Relaxed point defects in Hf2ZnN (P63/mmc)

Each is one defect in a periodic cell, named by the atoms that it adds and removes. Nearby atoms may have rearranged, and its site needn't be the most stable one. Unless it was free, the lattice is the bulk crystal's, which may come from another functional.

One N vacancy (Hf36N17Zn18), relaxed in r2SCAN:
71
Lattice="-9.6645 0 0 4.8322 -8.3697 0 0 0 13.8214" pbc="T T T"
N -3.209 -5.559 0
N 0 -5.58 0.002
N 3.209 -5.559 0
N -1.623 -2.811 0
N 1.623 -2.811 0
N -6.419 0 0
N -3.246 0 0
Hf -4.832 -6.484 1.249
Hf -1.63 -6.521 1.224
Hf 1.63 -6.521 1.224
Hf -6.445 -3.721 1.235
Hf -3.22 -3.721 1.235
Hf 0 -3.698 1.224
Hf -8.031 -0.943 1.249
Hf -4.832 -0.928 1.235
Hf -1.633 -0.943 1.249
Zn 0 -7.434 3.444
Zn -1.605 -4.653 3.444
Zn 1.605 -4.653 3.444
Zn -4.832 -4.645 3.449
Zn -6.439 -1.862 3.449
Zn -3.226 -1.862 3.449
Zn -3.198 -7.426 3.461
Zn 3.198 -7.426 3.461
Zn 0 -1.887 3.461
Hf -4.832 -6.51 5.672
Hf -1.61 -6.509 5.674
Hf 1.61 -6.509 5.674
Hf -6.446 -3.722 5.664
Hf -3.218 -3.722 5.664
Hf 0 -3.721 5.674
Hf -8.054 -0.93 5.672
Hf -4.832 -0.926 5.664
Hf -1.61 -0.93 5.672
N -3.221 -5.579 6.911
N 0 -5.58 6.916
N 3.221 -5.579 6.911
N -4.832 -2.79 6.905
N -1.611 -2.791 6.911
N 1.611 -2.791 6.911
N -6.442 0 6.911
N -3.223 0 6.911
N 0 0 6.911
Hf -3.222 -7.44 8.149
Hf 3.222 -7.44 8.149
Hf -4.832 -4.649 8.148
Hf -6.442 -1.86 8.148
Hf -3.222 -1.86 8.148
Hf 0 -1.859 8.149
Hf 0 -7.443 8.157
Hf -1.614 -4.648 8.157
Hf 1.614 -4.648 8.157
Zn -4.832 -6.483 10.361
Zn -1.606 -6.507 10.372
Zn 1.606 -6.507 10.372
Zn -6.438 -3.717 10.378
Zn -3.227 -3.717 10.378
Zn 0 -3.725 10.372
Zn -8.031 -0.943 10.361
Zn -4.832 -0.936 10.378
Zn -1.634 -0.943 10.361
Hf -3.199 -7.427 12.573
Hf 0 -7.442 12.586
Hf 3.199 -7.427 12.573
Hf -4.832 -4.672 12.598
Hf -1.612 -4.649 12.586
Hf 1.612 -4.649 12.586
Hf 0 -1.886 12.573
Hf -6.462 -1.849 12.598
Hf -3.202 -1.849 12.598
N -4.832 -2.79 13.82
